Relaxed crystal structures

AlN (P63/mmc), relaxed in r2SCAN:
{"group": "P6_3/mmc", "cell": {"a": 3.293, "c": 4.137}, "sites": [["Al", "2c", "1/3", "2/3", 0.25], ["N", "2d", "1/3", "2/3", 0.75]]}

AlN (P63/mmc), relaxed in r2SCAN:
{"group": "P6_3/mmc", "cell": {"a": 2.833, "c": 4.841}, "sites": [["Al", "2a", 0, 0, 0], ["N", "2c", "1/3", "2/3", 0.25]]}

AlN (Pa-3), relaxed in r2SCAN:
{"group": "Pa-3", "cell": {"a": 5.429}, "sites": [["Al", "8c", 0.1586, 0.1586, 0.1586], ["N", "8c", 0.352, 0.352, 0.352]]}

AlN (R-3m), relaxed in r2SCAN:
{"group": "R-3m", "cell": {"a": 3.075, "c": 16.942}, "sites": [["Al", "6c", 0, 0, 0.0772], ["N", "6c", 0, 0, 0.4535]]}
